Relaxed structures: SrHfP2O8

In SrHfP2O8, every Hf atom was replaced by Ti or Zr. Each began in the structure of SrHfP2O8, and the atoms and the lattice relaxed within its symmetry.

SrTiP2O8 (C2/m), relaxed in r2SCAN:
{"group": "C2/m", "cell": {"a": 8.115, "b": 5.209, "c": 7.361, "beta": 93.5}, "sites": [["O", "4i", 0.1947, 0.5, 0.092], ["O", "4i", 0.228, 0, 0.5654], ["O", "8j", 0.0269, 0.2581, 0.308], ["P", "4i", 0.1347, 0.5, 0.2817], ["Sr", "2a", 0, 0, 0], ["Ti", "2c", 0, 0, 0.5]]}

SrTiP2O8 (C2/m), relaxed in PBEsol:
{"group": "C2/m", "cell": {"a": 8.14, "b": 5.211, "c": 7.319, "beta": 93.09}, "sites": [["O", "4i", 0.1973, 0.5, 0.0882], ["O", "4i", 0.2263, 0, 0.5661], ["O", "8j", 0.0283, 0.2572, 0.307], ["P", "4i", 0.1366, 0.5, 0.28], ["Sr", "2a", 0, 0, 0], ["Ti", "2c", 0, 0, 0.5]]}

SrZrP2O8 (C2/m), relaxed in PBEsol:
{"group": "C2/m", "cell": {"a": 8.354, "b": 5.337, "c": 7.508, "beta": 91.83}, "sites": [["O", "4i", 0.2059, 0.5, 0.0849], ["O", "4i", 0.2342, 0, 0.5769], ["O", "8j", 0.0324, 0.2622, 0.2951], ["P", "4i", 0.1387, 0.5, 0.2692], ["Sr", "2a", 0, 0, 0], ["Zr", "2c", 0, 0, 0.5]]}

SrTiP2O8 (C2/m), held on the lattice of SrHfP2O8, relaxed in r2SCAN:
{"group": "C2/m", "cell": {"a": 8.317, "b": 5.319, "c": 7.529, "beta": 92.39}, "sites": [["O", "4i", 0.1989, 0.5, 0.0977], ["O", "4i", 0.2201, 0, 0.5724], ["O", "8j", 0.0374, 0.2602, 0.3143], ["P", "4i", 0.1411, 0.5, 0.2853], ["Sr", "2a", 0, 0, 0], ["Ti", "2c", 0, 0, 0.5]]}

SrTiP2O8 (C2/m), held on the lattice of SrHfP2O8, relaxed in PBEsol:
{"group": "C2/m", "cell": {"a": 8.338, "b": 5.32, "c": 7.491, "beta": 91.93}, "sites": [["O", "4i", 0.2022, 0.5, 0.0944], ["O", "4i", 0.2183, 0, 0.573], ["O", "8j", 0.0388, 0.2591, 0.3134], ["P", "4i", 0.143, 0.5, 0.2839], ["Sr", "2a", 0, 0, 0], ["Ti", "2c", 0, 0, 0.5]]}
